Relaxed structures from a DFT study of self-trapped holes (a peroxide at charge +2) in amorphous In-Ga-Zn oxide (In:Ga:Zn = 5:1:6)

They can include metastable forms and reference structures, such as a clean host or a free molecule. Learned potentials proposed many of the starting structures, and made any amorphous part.

A periodic cell (Ga6In30O90Zn36, charge +2), relaxed in r2SCAN:
162
Lattice="12.7285 0 0 0 12.7285 0 0 0 12.7285" pbc="T T T"
O 8.163 3.009 0.004
O 7.278 12.596 0.024
O 5.231 7.15 0.207
In 4.833 5.005 0.28
O 8.206 5.895 0.334
Ga 12.434 7.328 0.316
O 11.677 2.404 0.413
Zn 11.232 4.342 0.422
O 0.067 5.469 0.35
In 7.043 10.443 0.508
Zn 3.937 1.247 0.931
O 11.892 10.007 0.897
Zn 9.159 7.422 0.969
O 2.728 5.588 1.156
O 3.358 8.986 1.216
O 2.06 1.177 1.329
O 8.997 10.526 1.36
In 10.718 11.74 1.394
O 9.673 0.873 1.483
Zn 1.222 12.076 1.465
O 5.707 1.359 1.783
In 8.212 4.314 1.791
Zn 5.19 8.383 1.757
O 6.002 4.557 2.032
O 0.483 7.77 1.986
In 7.705 0.646 2.132
O 10.259 4.105 2.084
O 12.303 0.161 2.29
In 0.972 5.563 2.325
O 6.365 9.767 2.365
In 11.209 2.118 2.496
Zn 1.917 9.005 2.528
O 9.999 7.929 2.643
Zn 11.739 9.009 2.693
O 0.261 3.4 2.889
Zn 8.894 9.572 3.008
O 1.355 10.849 2.962
O 7.826 2.62 3.081
In 1.81 2.058 3.252
O 5.114 7.174 3.265
In 5.668 2.806 3.412
O 8.066 5.784 3.436
Ga 6.239 5.777 3.46
O 3.588 3.041 3.553
O 10.78 10.728 3.609
O 12.054 6.049 3.687
O 7.832 12.14 3.722
In 10.021 6.233 4.042
Zn 12.557 11.848 3.983
O 4.661 11.826 4.057
O 1.816 5.725 4.211
O 2.815 8.981 4.32
In 6.447 10.666 4.349
O 10.481 1.395 4.378
In 2.797 11.177 4.435
O 1.646 0.383 4.546
Zn 9.139 2.869 4.518
Zn 9.527 12.449 4.513
Ga 4.169 7.84 4.677
O 5.518 4.663 4.773
O 8.28 9.55 4.811
In 12.566 4.338 4.875
Zn 0.596 7.141 4.854
O 12.616 8.887 4.94
In 3.24 4.503 5.043
O 10.514 4.29 5.091
O 5.97 1.769 5.191
O 1.396 3.015 5.39
Zn 4.91 0.285 5.582
O 5.613 8.742 5.554
In 10.614 9.819 5.598
O 10.046 7.601 5.778
O 3.884 6.514 5.884
O 12.328 11.461 5.905
Ga 1.678 1.342 6.151
O 8.318 3.391 6.183
Zn 8.141 8.192 6.181
O 9.636 11.701 6.344
O 6.065 11.541 6.354
O 0.15 5.907 6.463
Ga 6.963 2.304 6.604
In 0.851 9.886 6.592
O 2.707 11.111 6.602
O 3.459 1.102 6.779
In 5.647 5.384 6.755
Zn 10.118 3.618 6.909
O 5.028 8.797 6.926
O 3.168 4.305 7.149
O 7.382 6.575 7.099
In 11.31 0.177 7.156
Zn 4.613 10.633 7.257
In 11.346 7.038 7.362
O 0.565 0.954 7.546
Zn 3.245 7.374 7.519
O 11.562 9.212 7.545
In 7.827 11.54 7.513
O 5.863 3.445 7.608
O 7.561 0.917 7.697
Zn 1.4 5.003 7.664
Zn 4.016 2.663 7.752
O 1.895 8.697 7.846
O 7.906 9.423 7.767
O 10.509 1.99 7.889
O 10.306 5.252 8.011
Zn 2.931 12.369 8.135
Zn 6.383 7.935 8.211
Zn 8.413 5.576 8.425
O 4.945 6.504 8.422
O 0.345 3.812 8.814
O 2.106 6.33 8.943
O 10.981 11.841 8.932
In 8.774 1.826 9.095
O 4.454 11.238 9.117
Ga 11.287 10.058 9.206
O 8.107 3.795 9.369
In 0.83 1.948 9.46
O 11.916 6.952 9.489
O 2.589 0.809 9.571
O 4.165 3.264 9.611
In 3.789 5.283 9.571
Zn 6.153 3.409 9.68
In 11.568 4.851 9.668
In 1.269 8.124 9.787
Zn 8.061 9.57 9.767
O 7.573 11.525 9.823
O 6.389 8.54 10.037
O 8.557 6.52 10.196
O 9.924 9.301 10.212
Zn 4.759 9.527 10.198
O 0.127 9.897 10.156
O 6.529 1.546 10.422
Zn 10.258 7.388 10.543
In 5.64 12.313 10.556
Zn 11.303 12.632 10.669
O 9.685 1.15 10.788
O 3.151 8.833 10.875
O 0.276 0.649 11.038
Zn 3.497 2.242 11.082
Zn 2.166 12.506 11.144
O 6.213 4.995 11.202
O 10.516 4.379 11.328
In 8.419 4.64 11.316
Zn 8.641 12.269 11.322
O 1.669 2.977 11.431
O 3.315 5.614 11.49
In 6.872 7.136 11.566
O 4.057 0.424 11.822
O 0.998 7.964 11.942
O 5.351 10.591 11.913
O 10.344 11.553 11.973
Zn 0.34 9.985 12.079
Zn 1.809 4.651 12.318
Zn 10.023 9.618 12.327
In 6.382 1.932 12.466
Zn 9.872 1.951 12.518
In 3.037 7.437 12.523
O 10.742 7.646 12.451
O 8.036 8.704 12.451
Zn 3.529 10.327 12.517
O 1.817 11.236 12.52
Zn 0.669 1.821 12.645
O 4.539 2.963 12.659

A periodic cell (Ga6In30O90Zn36, charge +2), relaxed in HSE06:
162
Lattice="12.7285 0 0 0 12.7285 0 0 0 12.7285" pbc="T T T"
O 7.272 12.603 0.04
O 5.24 7.144 0.211
In 4.862 5.011 0.27
O 8.188 5.885 0.321
Ga 12.434 7.297 0.283
O 11.661 2.379 0.4
Zn 11.229 4.318 0.402
O 0.062 5.45 0.359
In 7.051 10.459 0.518
O 11.835 10.013 0.804
Zn 3.92 1.267 0.933
Zn 9.141 7.42 0.939
O 2.708 5.609 1.165
O 3.344 8.964 1.216
In 10.687 11.756 1.344
O 2.042 1.183 1.358
O 8.997 10.532 1.385
O 9.65 0.879 1.466
Zn 1.222 12.082 1.486
O 5.702 1.369 1.787
In 8.209 4.312 1.775
Zn 5.18 8.385 1.765
O 6.001 4.566 2.033
O 0.452 7.787 1.96
In 7.698 0.662 2.134
O 10.242 4.062 2.054
O 12.256 0.114 2.284
In 0.955 5.578 2.322
O 6.292 9.833 2.332
In 11.197 2.099 2.476
Zn 1.914 8.993 2.54
Zn 11.668 8.99 2.55
O 9.96 7.898 2.622
O 0.246 3.384 2.884
Zn 8.942 9.591 3.046
O 1.363 10.84 2.97
O 7.805 2.633 3.064
In 1.803 2.068 3.275
O 5.181 7.197 3.29
In 5.662 2.813 3.408
O 8.089 5.742 3.447
Ga 6.264 5.772 3.461
O 3.587 3.036 3.567
O 10.858 10.559 3.612
O 12.057 6.063 3.689
O 7.824 12.162 3.72
In 10.027 6.258 4.047
Zn 12.544 11.779 3.968
O 4.649 11.82 4.081
O 1.8 5.685 4.203
O 10.445 1.427 4.347
O 2.87 8.99 4.29
In 6.434 10.681 4.327
In 2.794 11.167 4.443
O 1.655 0.378 4.54
Zn 9.129 2.934 4.482
Zn 9.431 12.553 4.62
Ga 4.205 7.849 4.683
O 5.519 4.673 4.771
O 8.201 9.553 4.784
In 12.567 4.336 4.851
Zn 0.619 7.11 4.888
In 3.246 4.508 5.031
O 10.522 4.321 5.072
O 12.721 8.85 5.114
O 5.98 1.778 5.182
O 1.365 2.991 5.376
Zn 4.916 0.297 5.581
O 5.598 8.752 5.607
In 10.721 9.812 5.617
O 10.063 7.635 5.775
O 3.883 6.517 5.871
O 12.347 11.448 5.924
Ga 1.678 1.33 6.144
O 8.337 3.377 6.184
Zn 8.15 8.232 6.184
O 6.073 11.553 6.358
O 9.652 11.688 6.356
O 0.138 5.867 6.478
Ga 6.971 2.308 6.595
O 2.712 11.12 6.605
In 5.652 5.387 6.744
In 0.896 9.896 6.678
O 3.457 1.109 6.781
Zn 10.141 3.629 6.878
O 5.027 8.801 6.946
O 3.15 4.298 7.106
O 7.38 6.578 7.091
In 11.345 0.149 7.178
Zn 4.622 10.639 7.261
In 11.362 7.038 7.352
Zn 3.262 7.36 7.525
In 7.821 11.541 7.515
O 0.584 0.948 7.554
O 5.87 3.449 7.589
O 11.568 9.202 7.581
O 7.594 0.927 7.689
Zn 4.015 2.688 7.736
Zn 1.398 4.978 7.689
O 10.544 1.98 7.84
O 7.903 9.438 7.775
O 1.963 8.722 7.913
O 10.306 5.255 7.998
Zn 2.955 12.392 8.146
Zn 6.386 7.926 8.213
Zn 8.414 5.576 8.42
O 4.954 6.476 8.411
O 0.335 3.8 8.855
O 11.015 11.831 8.943
In 8.833 1.857 9.037
O 2.125 6.315 8.952
O 4.45 11.248 9.124
Ga 11.292 10.047 9.228
O 8.106 3.782 9.367
In 0.841 1.943 9.466
O 11.906 6.932 9.477
O 2.59 0.825 9.584
O 4.163 3.292 9.597
In 3.817 5.304 9.603
Zn 6.156 3.373 9.663
In 11.549 4.851 9.656
In 1.297 8.109 9.8
Zn 8.049 9.579 9.77
O 7.545 11.528 9.81
O 6.382 8.528 10.04
O 8.549 6.513 10.195
O 9.92 9.301 10.219
Zn 4.761 9.536 10.217
O 0.137 9.864 10.153
O 6.466 1.53 10.448
Zn 10.253 7.387 10.536
In 5.613 12.312 10.566
Zn 11.285 12.651 10.675
O 9.665 1.175 10.754
O 3.163 8.821 10.907
O 0.271 0.656 11.031
Zn 3.513 2.256 11.071
O 6.208 5.015 11.189
Zn 2.165 12.525 11.167
O 10.497 4.379 11.308
In 8.402 4.641 11.305
Zn 8.599 12.311 11.29
O 1.683 2.973 11.449
O 3.331 5.612 11.51
In 6.872 7.143 11.567
O 4.039 0.433 11.837
O 1.009 7.932 11.933
O 5.356 10.608 11.916
O 10.289 11.584 11.955
Zn 0.382 9.97 12.068
Zn 1.825 4.647 12.334
Zn 10.03 9.627 12.308
O 10.741 7.618 12.443
O 8.028 8.72 12.448
In 6.368 1.926 12.477
Zn 9.843 1.957 12.504
In 3.044 7.424 12.538
Zn 3.534 10.314 12.536
O 1.822 11.238 12.537
Zn 0.664 1.83 12.643
O 4.546 2.978 12.663
O 8.134 3.017 12.715

A periodic cell (Ga6In30O90Zn36, charge +1, net moment 1 μB), relaxed in HSE06:
162
Lattice="12.7285 0 0 0 12.7285 0 0 0 12.7285" pbc="T T T"
O 8.204 2.995 0.021
O 7.291 12.599 0.006
In 4.822 4.987 0.304
O 5.223 7.115 0.255
Ga 12.465 7.334 0.338
O 11.721 2.386 0.398
Zn 11.278 4.321 0.418
O 0.092 5.474 0.381
O 8.319 5.887 0.381
In 7.021 10.445 0.464
Zn 3.97 1.2 0.878
Zn 9.227 7.437 1.017
O 11.958 10.013 0.975
O 2.752 5.563 1.133
O 3.37 8.971 1.156
O 2.1 1.156 1.332
O 8.995 10.543 1.31
In 10.745 11.713 1.387
O 9.702 0.841 1.471
Zn 1.27 12.044 1.481
O 5.735 1.375 1.733
In 8.241 4.314 1.803
Zn 5.158 8.359 1.807
O 0.538 7.747 1.991
In 7.722 0.663 2.078
O 10.278 4.027 2.058
O 6.013 4.58 2.062
O 12.326 0.157 2.251
In 1.024 5.577 2.344
O 6.315 9.816 2.297
In 11.245 2.093 2.468
Zn 1.984 8.992 2.518
O 10.039 7.96 2.697
Zn 11.814 9.014 2.775
O 0.303 3.405 2.884
O 7.822 2.622 3.046
Zn 8.938 9.63 2.988
O 1.379 10.828 2.99
In 1.845 2.061 3.241
In 5.67 2.797 3.376
O 5.233 7.25 3.402
Ga 6.272 5.781 3.491
O 8.103 5.759 3.464
O 3.601 3.057 3.574
O 10.71 10.829 3.602
O 12.066 6.043 3.693
O 7.826 12.146 3.654
O 4.603 11.849 4.029
Zn 12.571 11.906 3.974
In 10.03 6.289 4.117
O 1.867 5.777 4.233
O 10.479 1.425 4.338
O 2.839 8.912 4.317
In 6.42 10.714 4.255
O 1.601 0.405 4.515
Zn 9.158 2.907 4.468
In 2.802 11.096 4.487
Zn 9.534 12.459 4.456
O 5.483 4.679 4.781
Ga 4.312 7.965 4.827
O 8.329 9.587 4.811
In 12.556 4.329 4.856
Zn 0.581 7.17 4.864
O 12.495 8.914 4.871
O 6.005 1.7 5.103
O 10.519 4.316 5.1
In 3.246 4.526 5.057
O 1.402 3.045 5.392
O 5.564 9.157 5.516
Zn 4.854 0.288 5.553
In 10.484 9.856 5.567
O 9.973 7.606 5.831
O 12.191 11.55 5.871
Ga 1.632 1.328 6.13
O 8.261 3.423 6.101
O 4.032 6.638 6.066
Zn 7.995 8.288 6.226
O 6.094 11.619 6.338
O 9.58 11.775 6.335
O 0.109 5.915 6.447
Ga 6.97 2.26 6.526
O 2.474 11.069 6.55
In 0.659 9.997 6.56
O 3.414 1.075 6.729
In 5.698 5.286 6.766
Zn 10.023 3.655 6.905
O 7.338 6.636 7.104
In 11.223 0.259 7.158
O 3.161 4.325 7.153
Zn 5.325 10.13 7.216
In 11.35 7.098 7.359
O 0.436 1.103 7.479
O 5.833 3.307 7.525
Zn 3.046 7.613 7.459
O 11.365 9.278 7.521
In 7.858 11.651 7.537
Zn 1.371 5.038 7.631
O 7.578 0.963 7.691
Zn 4.001 2.617 7.725
O 1.385 8.54 7.717
O 7.566 9.569 7.734
O 10.39 2.039 7.916
O 10.292 5.293 7.999
Zn 3.168 12.175 8.018
O 4.589 8.647 8.085
Zn 8.405 5.647 8.458
Zn 6.201 7.567 8.472
O 5.483 5.755 8.786
O 0.431 3.853 8.896
O 2.165 6.431 8.865
O 4.728 11.258 8.892
O 10.975 11.876 8.915
In 8.671 1.867 9.17
Ga 11.204 10.091 9.207
O 2.564 0.631 9.424
In 0.912 1.921 9.398
O 8.091 3.852 9.38
In 3.658 5.219 9.484
O 11.904 6.936 9.48
O 4.133 3.221 9.582
Zn 6.111 3.651 9.618
In 11.547 4.827 9.617
Zn 7.952 9.559 9.704
In 1.176 8.137 9.781
O 7.641 11.557 9.822
Zn 4.717 9.456 9.989
O 6.418 8.445 10.169
O 9.831 9.297 10.167
O 0.024 9.875 10.184
O 8.585 6.504 10.25
O 6.555 1.576 10.392
In 5.69 12.317 10.502
Zn 10.269 7.408 10.563
Zn 11.315 12.673 10.644
O 9.687 1.163 10.793
O 3.112 8.883 10.848
O 0.3 0.677 10.987
Zn 3.536 2.232 11.076
Zn 2.162 12.475 11.071
O 10.557 4.378 11.31
In 8.47 4.629 11.348
Zn 8.686 12.269 11.344
O 1.718 2.958 11.425
O 6.313 4.925 11.413
O 3.324 5.616 11.437
O 4.066 0.419 11.741
In 6.913 7.085 11.68
O 5.373 10.607 11.818
O 1.009 7.939 11.925
O 10.409 11.533 11.955
Zn 0.334 9.994 12.102
Zn 1.827 4.647 12.305
Zn 9.957 9.624 12.301
In 6.41 1.987 12.412
Zn 3.549 10.296 12.417
Zn 9.905 1.943 12.531
In 3.069 7.437 12.454
O 10.783 7.698 12.461
O 8.044 8.671 12.537
O 1.833 11.241 12.492
Zn 0.71 1.799 12.619
O 4.55 2.952 12.661
